Relaxed structures from a DFT study of O on N's site at the threading mixed (a+c) dislocation in AlN (P63mc)

They can include metastable forms and reference structures, such as a clean host or a free molecule. Learned potentials proposed many of the starting structures, and made any amorphous part.

The defect in the dipole's cell (Al336N335O, net moment 1 μB), relaxed in r2SCAN:
672
Lattice="18.421 -18.8895 1.8583 18.7425 18.8895 -2.6399 0 0 9.9566" pbc="T T T"
N 13.606 11.735 -1.644
N 22.903 11.655 -1.544
Al 27.488 7.233 -1.421
N 16.74 11.726 -1.438
N 19.849 11.692 -1.413
Al 25.942 9.853 -1.275
N 21.575 14.374 -1.27
N 15.41 14.482 -1.291
N 18.508 14.413 -1.219
Al 26.067 4.578 -1.065
Al 24.436 7.207 -1.09
Al 13.526 9.911 -1.107
Al 15.12 7.192 -0.982
Al 22.881 9.871 -1.001
Al 24.469 12.521 -1.019
N 20.396 17.097 -0.962
Al 23.032 4.521 -0.857
Al 18.265 7.208 -0.877
Al 21.37 7.2 -0.913
Al 16.672 9.907 -0.916
Al 19.797 9.89 -0.882
Al 15.182 12.638 -0.879
N 17.315 17.147 -0.94
Al 27.887 2.022 -0.803
Al 16.833 4.511 -0.795
Al 19.955 4.516 -0.775
Al 18.323 12.595 -0.769
Al 21.419 12.568 -0.813
Al 31.394 1.226 -0.682
Al 24.83 1.857 -0.703
Al 34.488 0.977 -0.637
Al 18.671 1.818 -0.587
Al 21.755 1.821 -0.621
Al 17.001 15.324 -0.557
Al 20.092 15.282 -0.558
Al 26.629 -0.794 -0.447
N 31.869 4.669 -0.315
Al 18.908 18.006 -0.259
Al 9.437 0.455 -0.071
Al 33.408 3.694 -0.102
Al 28.654 -3.45 -0.046
N 7.096 4.419 -0.011
Al 6.551 0.779 0.058
Al 3.494 0.867 0.068
Al 13.176 -3.684 0.23
N 28.979 4.638 0.311
N 8.837 7.106 0.31
N 30.761 -4.371 0.356
Al 5.43 3.54 0.391
N 10.376 4.275 0.488
N 27.439 7.248 0.458
N 10.409 9.916 0.476
N 8.722 -4.67 0.632
Al 8.62 3.437 0.607
N 25.901 9.88 0.609
Al 11.769 -6.378 0.704
Al 30.453 -6.204 0.686
Al 30.549 3.874 0.723
Al 7.196 6.212 0.704
N 11.967 7.119 0.672
N 7.178 -7.279 0.788
N 26.051 4.557 0.815
N 24.415 7.21 0.796
N 13.535 9.926 0.81
N 32.65 -1.616 0.939
Al 29.017 6.397 0.873
N 15.132 7.185 0.931
N 22.855 9.887 0.891
N 24.417 12.56 0.868
Al 10.259 -9.025 0.969
Al 10.276 -3.879 0.998
N 13.675 4.412 0.971
N 23.039 4.509 1.035
N 18.272 7.204 1.026
N 21.366 7.199 0.982
Al 27.474 9.004 1.032
N 16.674 9.917 0.991
N 19.786 9.901 1.017
N 15.169 12.656 1.03
N 27.933 1.947 1.081
N 16.852 4.492 1.112
N 19.97 4.504 1.124
Al 10.363 6.129 1.055
N 18.299 12.615 1.133
N 21.381 12.595 1.083
Al 8.749 -6.418 1.2
N 5.829 -4.578 1.169
Al 32.301 -3.47 1.17
N 31.415 1.36 1.214
N 24.856 1.828 1.195
Al 11.939 8.973 1.225
N 29.545 -0.56 1.289
N 34.493 1.021 1.269
N 12.496 1.614 1.33
N 15.598 1.763 1.312
N 18.692 1.8 1.315
N 21.777 1.803 1.279
Al 25.983 6.344 1.294
N 16.935 15.35 1.347
N 20.032 15.318 1.342
N 26.64 -0.83 1.443
Al 27.62 3.738 1.366
Al 13.556 6.258 1.432
Al 24.413 8.983 1.366
Al 13.535 11.758 1.431
N 7.794 -1.97 1.499
N 20.507 -0.906 1.513
N 23.582 -0.896 1.481
Al 12.155 3.442 1.545
Al 22.929 6.305 1.535
Al 15.087 9.012 1.489
Al 22.918 11.65 1.545
N 4.729 -1.836 1.61
N 11.315 -1.331 1.631
N 14.344 -0.995 1.631
N 17.427 -0.918 1.559
Al 34.264 -0.814 1.629
Al 24.61 3.635 1.619
Al 16.717 6.31 1.607
Al 19.841 6.309 1.635
Al 18.231 9.007 1.597
Al 21.338 8.987 1.557
Al 16.708 11.717 1.631
N 18.856 18.046 1.639
N 22.322 -14.387 1.712
N 19.204 -14.343 1.726
Al 7.389 -3.751 1.73
N 19.23 -3.614 1.74
N 22.32 -3.616 1.707
N 25.436 -3.59 1.741
Al 31.306 -0.55 1.733
Al 15.317 3.582 1.72
Al 21.544 3.611 1.739
Al 19.84 11.682 1.667
N 9.41 0.487 1.791
Al 26.458 0.999 1.833
Al 18.447 3.612 1.772
N 33.385 3.771 1.769
Al 15.291 14.446 1.752
Al 21.555 14.354 1.813
N 16.148 -14.279 1.879
N 20.931 -11.688 1.869
N 24.08 -11.733 1.93
N 22.547 -9.021 1.927
N 20.933 -6.319 1.861
N 24.058 -6.322 1.892
N 16.167 -3.635 1.856
N 28.596 -3.474 1.873
N 6.559 0.819 1.947
Al 23.359 0.921 1.909
Al 29.563 1.342 1.869
Al 18.465 14.386 1.853
Al 18.838 -17.982 1.953
N 17.833 -11.65 1.966
N 19.428 -8.995 1.951
N 17.839 -6.311 1.951
Al 4.404 -3.646 1.988
Al 14.121 0.834 2.008
N 3.512 0.896 1.966
Al 17.188 0.897 1.984
Al 20.271 0.907 1.959
Al 33.027 1.988 2.024
N 16.342 -8.984 2.123
N 25.694 -9.024 2.053
N 27.214 -6.27 2.068
N 13.15 -3.76 2.097
Al 25.169 -1.76 2.142
Al 28.257 -1.643 2.106
Al 17.285 17.114 2.13
Al 20.366 17.071 2.113
Al 20.73 -15.298 2.215
N 14.769 -11.614 2.238
N 14.777 -6.345 2.177
Al 19.004 -1.803 2.194
Al 22.082 -1.798 2.156
Al 11.169 0.524 2.177
Al 17.66 -15.264 2.294
Al 15.938 -1.826 2.276
Al 9.483 -1.484 2.332
Al 6.344 -1.017 2.282
Al 3.245 -0.925 2.343
N 5.453 3.574 2.299
Al 19.373 -12.585 2.447
Al 22.474 -12.616 2.423
N 13.269 -8.978 2.441
Al 17.731 -4.509 2.442
Al 20.798 -4.508 2.359
Al 23.906 -4.497 2.363
Al 12.893 -1.97 2.392
Al 20.982 -9.904 2.505
Al 19.401 -7.203 2.514
Al 22.501 -7.212 2.48
Al 27.069 -4.414 2.458
N 8.634 3.441 2.496
N 30.419 3.715 2.491
Al 16.317 -12.544 2.634
Al 17.899 -9.884 2.611
Al 24.105 -9.926 2.552
Al 25.643 -7.19 2.583
N 11.717 -6.347 2.582
N 30.419 -6.214 2.568
Al 14.715 -4.555 2.647
N 7.226 6.231 2.614
N 11.727 -11.603 2.657
Al 16.343 -7.207 2.684
Al 8.19 1.597 2.652
Al 5.109 1.744 2.66
Al 2.026 1.799 2.664
Al 27.246 -9.942 2.758
N 10.208 -9 2.85
N 10.147 -3.663 2.769
Al 31.964 4.605 2.8
N 28.958 6.363 2.753
Al 14.841 -9.861 2.871
Al 28.791 -7.134 2.9
N 27.427 8.98 2.916
Al 13.297 -12.49 3.028
Al 13.297 -7.214 3.004
Al 30.457 -4.342 3.044
N 10.418 6.132 2.978
N 8.693 -6.364 3.079
Al 11.705 -4.559 3.1
N 32.205 -3.455 3.058
Al 7.099 4.381 3.052
N 11.97 8.971 3.143
N 27.522 3.67 3.231
N 25.93 6.313 3.18
Al 11.791 -9.86 3.257
N 13.582 6.248 3.343
N 24.375 8.967 3.255
N 13.538 11.813 3.342
Al 10.266 -7.253 3.446
N 12.139 3.453 3.438
Al 29.088 4.619 3.425
N 22.889 6.283 3.429
Al 8.808 7.099 3.373
N 15.097 9.024 3.398
N 22.901 11.655 3.434
N 34.218 -0.783 3.521
N 24.545 3.598 3.509
N 16.711 6.301 3.511
N 19.816 6.294 3.534
N 18.226 9.01 3.5
N 21.319 8.982 3.453
Al 10.377 9.928 3.548
N 16.716 11.743 3.541
N 7.287 -3.666 3.595
N 31.285 -0.561 3.608
N 15.295 3.563 3.626
N 21.497 3.582 3.637
Al 10.42 4.305 3.574
Al 27.487 7.235 3.557
N 19.841 11.695 3.566
Al 8.84 -4.628 3.75
N 26.407 0.965 3.733
N 18.412 3.589 3.675
Al 11.948 7.135 3.732
Al 25.941 9.854 3.703
N 21.569 14.375 3.707
N 15.322 14.505 3.676
N 23.308 0.885 3.809
N 29.52 1.299 3.759
N 18.489 14.414 3.755
N 18.852 -17.952 3.855
Al 7.224 -7.261 3.886
N 4.333 -3.6 3.879
N 14.094 0.8 3.904
N 17.151 0.864 3.883
N 20.226 0.874 3.859
N 33.014 2.034 3.905
Al 26.065 4.58 3.912
Al 24.435 7.208 3.888
Al 13.499 9.952 3.862
N 25.125 -1.794 4.043
N 28.203 -1.667 4.003
Al 32.619 -1.693 3.99
Al 13.652 4.457 4.032
Al 15.112 7.205 3.994
Al 22.88 9.871 3.978
Al 24.467 12.521 3.959
N 20.391 17.097 4.015
N 17.305 17.153 4.034
N 20.747 -15.272 4.118
N 18.959 -1.837 4.093
N 22.038 -1.832 4.056
N 11.15 0.554 4.052
Al 23.03 4.523 4.12
Al 18.261 7.212 4.1
Al 21.368 7.201 4.065
Al 16.662 9.918 4.06
Al 19.793 9.892 4.096
Al 15.15 12.655 4.098
N 17.666 -15.234 4.189
N 15.895 -1.865 4.172
N 9.425 -1.379 4.234
N 6.285 -0.963 4.185
N 3.188 -0.879 4.243
Al 27.883 2.024 4.169
Al 16.83 4.515 4.182
Al 19.953 4.518 4.203
Al 18.314 12.596 4.209
Al 21.415 12.568 4.165
N 19.372 -12.565 4.344
N 22.487 -12.593 4.327
Al 5.84 -4.599 4.267
N 17.685 -4.538 4.335
N 20.761 -4.533 4.257
N 23.872 -4.522 4.268
N 12.873 -2.025 4.271
Al 34.478 0.969 4.335
Al 31.389 1.222 4.285
Al 24.827 1.86 4.271
N 20.976 -9.897 4.405
N 19.374 -7.213 4.41
N 22.488 -7.221 4.384
N 27.019 -4.455 4.361
Al 29.555 -0.513 4.403
Al 12.497 1.68 4.4
Al 15.582 1.794 4.387
Al 18.669 1.82 4.391
Al 21.753 1.822 4.357
Al 16.991 15.333 4.411
Al 20.086 15.283 4.418
N 16.301 -12.52 4.521
N 17.878 -9.877 4.504
N 24.116 -9.921 4.46
N 25.645 -7.204 4.498
N 14.651 -4.591 4.53
Al 26.61 -0.779 4.521
N 8.138 1.661 4.543
Al 17.364 -17.046 4.577
N 16.299 -7.221 4.573
Al 7.741 -2.044 4.598
Al 17.41 -0.894 4.637
Al 20.484 -0.888 4.591
Al 23.555 -0.872 4.559
N 1.98 1.841 4.564
N 5.067 1.792 4.559
N 27.275 -9.948 4.677
Al 4.697 -1.868 4.688
Al 11.285 -1.211 4.726
Al 14.331 -0.953 4.707
N 31.878 4.676 4.665
Al 18.906 18.008 4.719
Al 19.242 -14.376 4.808
Al 22.344 -14.416 4.787
N 14.802 -9.866 4.757
N 28.812 -7.136 4.816
Al 19.214 -3.597 4.819
Al 22.293 -3.598 4.781
Al 25.395 -3.56 4.811
N 13.254 -12.504 4.905
Al 20.946 -11.701 4.947
N 13.24 -7.241 4.888
Al 20.923 -6.306 4.939
N 30.185 -4.281 4.922
Al 16.165 -3.61 4.941
Al 28.5 -3.41 4.888
Al 9.437 0.455 4.907
Al 33.41 3.691 4.877
Al 16.209 -14.319 4.971
Al 24.076 -11.743 5
Al 19.439 -8.993 5.032
Al 22.542 -9.017 5.001
Al 17.844 -6.298 5.035
Al 24.034 -6.302 4.966
N 11.62 -4.639 4.968
Al 6.55 0.78 5.036
Al 3.493 0.867 5.046
N 7.097 4.423 4.968
Al 17.87 -11.665 5.053
N 11.743 -9.882 5.138
Al 25.674 -9.018 5.12
Al 27.173 -6.229 5.131
Al 16.37 -8.982 5.212
Al 13.176 -3.684 5.208
Al 14.826 -11.634 5.332
N 10.207 -7.283 5.325
Al 14.798 -6.325 5.272
N 28.978 4.647 5.286
N 8.841 7.118 5.292
Al 5.431 3.541 5.369
N 27.439 7.251 5.437
Al 13.313 -8.99 5.535
N 10.376 4.279 5.467
N 10.42 9.955 5.467
Al 30.334 -6.068 5.565
N 8.721 -4.67 5.61
Al 8.62 3.44 5.586
N 11.967 7.127 5.65
N 25.901 9.881 5.587
Al 11.769 -6.378 5.682
Al 30.55 3.886 5.688
Al 7.2 6.218 5.684
Al 11.789 -11.63 5.755
N 7.176 -7.278 5.767
N 26.049 4.562 5.793
N 24.414 7.211 5.774
N 13.538 9.939 5.776
N 24.419 12.56 5.846
Al 10.259 -9.025 5.947
N 32.634 -1.584 5.911
N 13.674 4.415 5.949
Al 29.018 6.403 5.852
N 15.13 7.188 5.905
N 22.855 9.887 5.869
Al 10.275 -3.879 5.976
N 23.035 4.513 6.012
Al 10.365 6.134 6.033
N 18.271 7.204 6.003
N 21.365 7.2 5.96
Al 27.474 9.006 6.011
N 16.676 9.917 5.967
N 19.787 9.901 5.995
N 15.192 12.67 6.01
N 5.827 -4.577 6.147
N 27.93 1.958 6.055
N 16.851 4.493 6.089
N 19.968 4.505 6.102
N 18.307 12.617 6.112
N 21.385 12.595 6.061
Al 8.748 -6.418 6.178
Al 32.332 -3.375 6.224
N 34.492 1.029 6.243
N 31.414 1.363 6.186
N 24.843 1.843 6.169
Al 11.945 8.984 6.201
N 29.535 -0.551 6.279
N 12.495 1.615 6.308
N 15.597 1.764 6.29
N 18.689 1.801 6.293
N 21.772 1.806 6.256
Al 27.621 3.748 6.341
Al 25.983 6.347 6.272
Al 24.413 8.984 6.345
N 20.046 15.32 6.317
N 16.977 15.36 6.311
N 26.587 -0.775 6.411
Al 13.556 6.261 6.41
Al 13.563 11.758 6.395
N 17.319 -17.005 6.475
N 7.793 -1.97 6.477
N 17.424 -0.918 6.537
N 20.5 -0.905 6.491
N 23.563 -0.888 6.457
Al 12.156 3.443 6.523
Al 22.928 6.308 6.514
Al 15.09 9.012 6.464
Al 21.339 8.987 6.535
Al 22.92 11.649 6.523
O 28.15 -3.251 6.633
N 4.727 -1.836 6.588
N 11.314 -1.331 6.609
N 14.343 -0.995 6.609
Al 34.268 -0.797 6.607
Al 24.605 3.644 6.597
Al 16.717 6.31 6.584
Al 19.841 6.309 6.613
Al 18.232 9.006 6.576
Al 16.722 11.712 6.611
Al 19.846 11.68 6.646
N 18.867 18.049 6.617
N 22.323 -14.386 6.691
N 19.203 -14.344 6.704
Al 7.388 -3.751 6.708
N 19.224 -3.614 6.718
N 22.303 -3.614 6.685
N 25.381 -3.577 6.72
Al 31.295 -0.525 6.722
Al 15.316 3.583 6.698
Al 18.445 3.613 6.75
Al 21.542 3.614 6.717
N 33.384 3.771 6.749
N 20.932 -11.688 6.847
N 20.932 -6.319 6.841
N 16.165 -3.635 6.834
N 9.41 0.487 6.77
Al 26.441 1.035 6.815
Al 15.387 14.441 6.766
Al 18.49 14.387 6.834
Al 21.563 14.353 6.792
Al 18.834 -17.984 6.931
N 16.148 -14.28 6.857
N 17.834 -11.651 6.945
N 24.083 -11.728 6.91
N 19.429 -8.996 6.929
N 22.549 -9.02 6.905
N 17.839 -6.311 6.93
N 24.057 -6.317 6.873
N 6.558 0.819 6.926
N 3.511 0.896 6.944
Al 20.267 0.908 6.937
Al 23.353 0.927 6.886
Al 29.571 1.387 6.855
N 25.702 -9.009 7.032
N 27.227 -6.208 7.047
Al 4.402 -3.646 6.965
Al 14.12 0.834 6.987
Al 17.186 0.898 6.963
Al 33.026 1.99 7.003
N 16.343 -8.984 7.101
N 13.149 -3.76 7.075
Al 22.072 -1.796 7.135
Al 25.144 -1.744 7.117
Al 28.181 -1.533 7.069
Al 17.303 17.118 7.113
Al 20.374 17.071 7.093
Al 20.73 -15.298 7.193
N 14.771 -11.612 7.216
N 14.777 -6.345 7.156
Al 19 -1.803 7.173
Al 11.169 0.524 7.155
Al 17.66 -15.266 7.271
Al 20.79 -4.508 7.338
Al 23.88 -4.493 7.347
Al 15.936 -1.826 7.254
Al 9.483 -1.484 7.31
Al 6.344 -1.017 7.26
Al 3.244 -0.925 7.321
N 5.453 3.575 7.277
Al 19.373 -12.585 7.425
Al 22.476 -12.614 7.402
N 13.27 -8.978 7.419
Al 17.729 -4.509 7.421
Al 26.993 -4.373 7.446
Al 12.893 -1.97 7.37
Al 20.983 -9.904 7.483
Al 24.111 -9.919 7.53
Al 19.401 -7.203 7.492
Al 22.503 -7.212 7.458
N 30.479 -6.086 7.531
N 8.634 3.441 7.475
N 30.414 3.703 7.456
Al 16.318 -12.544 7.612
N 11.729 -11.602 7.635
Al 17.9 -9.884 7.589
Al 25.656 -7.173 7.559
N 11.718 -6.346 7.561
Al 14.714 -4.555 7.625
Al 8.19 1.597 7.63
Al 5.109 1.744 7.638
Al 2.026 1.8 7.642
N 7.228 6.233 7.593
Al 27.256 -9.923 7.739
Al 16.343 -7.207 7.662
N 10.148 -3.663 7.747
N 28.96 6.359 7.732
Al 14.842 -9.86 7.85
N 10.209 -8.999 7.828
Al 31.959 4.599 7.776
Al 28.838 -7.064 7.868
N 27.428 8.979 7.894
Al 13.3 -12.486 8.007
Al 13.298 -7.214 7.982
Al 7.1 4.382 8.03
N 10.42 6.132 7.955
N 8.693 -6.364 8.057
Al 11.705 -4.559 8.078
N 32.32 -3.417 8.085
N 11.982 8.964 8.118
Al 11.791 -9.859 8.235
N 27.523 3.668 8.209
N 25.931 6.311 8.159
N 24.376 8.966 8.233
N 13.585 6.244 8.321
Al 8.81 7.1 8.349
Al 10.267 -7.252 8.424
N 12.139 3.452 8.416
Al 29.09 4.613 8.406
N 22.89 6.282 8.408
N 15.116 9 8.375
N 21.322 8.98 8.431
Al 30.736 -4.379 8.457
N 34.244 -0.768 8.499
N 24.547 3.597 8.489
N 16.717 6.294 8.489
N 19.819 6.291 8.512
N 18.234 9.003 8.478
Al 10.391 9.927 8.517
N 7.289 -3.666 8.573
N 31.304 -0.554 8.591
N 15.296 3.561 8.605
N 21.498 3.581 8.616
Al 10.419 4.303 8.551
Al 8.841 -4.628 8.728
N 26.412 0.964 8.719
N 29.528 1.303 8.742
N 18.414 3.586 8.653
Al 11.95 7.129 8.71
N 18.85 -17.951 8.832
N 20.228 0.874 8.838
N 23.311 0.885 8.788
Al 7.225 -7.261 8.864
N 4.338 -3.599 8.856
N 14.094 0.799 8.882
N 17.152 0.864 8.862
N 33.018 2.035 8.886
N 22.043 -1.831 9.036
N 25.135 -1.791 9.021
N 28.217 -1.674 8.951
Al 32.66 -1.652 9.002
N 11.151 0.554 9.03
Al 13.652 4.454 9.011
N 20.747 -15.271 9.096
N 18.962 -1.837 9.072
N 17.665 -15.232 9.166
Al 5.843 -4.6 9.245
N 20.768 -4.532 9.238
N 12.874 -2.026 9.249
N 15.896 -1.865 9.15
N 9.426 -1.38 9.212
N 6.287 -0.963 9.162
N 3.193 -0.879 9.221
N 19.372 -12.564 9.322
N 22.488 -12.592 9.305
N 17.688 -4.538 9.314
N 23.892 -4.517 9.254
N 20.978 -9.896 9.383
N 24.121 -9.917 9.438
N 19.376 -7.212 9.388
N 22.496 -7.218 9.362
N 27.084 -4.425 9.355
Al 29.565 -0.519 9.37
Al 12.497 1.679 9.379
Al 15.582 1.792 9.365
N 16.301 -12.52 9.499
N 17.878 -9.877 9.482
N 25.669 -7.194 9.472
N 14.652 -4.591 9.509
Al 23.563 -0.873 9.54
N 8.139 1.661 9.521
N 1.983 1.842 9.542
N 5.068 1.791 9.537
Al 17.364 -17.043 9.555
N 16.3 -7.221 9.551
Al 7.742 -2.044 9.576
Al 17.411 -0.895 9.616
Al 20.487 -0.888 9.57
N 14.802 -9.868 9.736
N 27.284 -9.94 9.654
Al 4.7 -1.868 9.666
Al 11.286 -1.212 9.704
Al 14.331 -0.953 9.685
Al 19.242 -14.375 9.786
Al 22.344 -14.415 9.764
N 28.874 -7.103 9.788
Al 19.218 -3.597 9.798
Al 22.303 -3.597 9.762
Al 25.424 -3.552 9.798
Al 16.208 -14.318 9.95
N 13.252 -12.508 9.885
Al 20.946 -11.7 9.925
N 13.24 -7.242 9.866
Al 20.928 -6.306 9.917
Al 24.046 -6.301 9.944
N 11.62 -4.639 9.946
Al 16.166 -3.61 9.92
Al 17.869 -11.664 10.031
Al 24.077 -11.741 9.977
Al 19.44 -8.993 10.01
Al 22.544 -9.015 9.979
Al 17.845 -6.299 10.013
N 11.743 -9.883 10.117
Al 25.68 -9.014 10.099
Al 27.203 -6.23 10.119
Al 16.37 -8.983 10.19
Al 14.825 -11.636 10.311
N 10.208 -7.284 10.303
Al 14.799 -6.325 10.25
Al 13.313 -8.991 10.514
Al 11.788 -11.631 10.734
N 17.324 -17.001 11.453
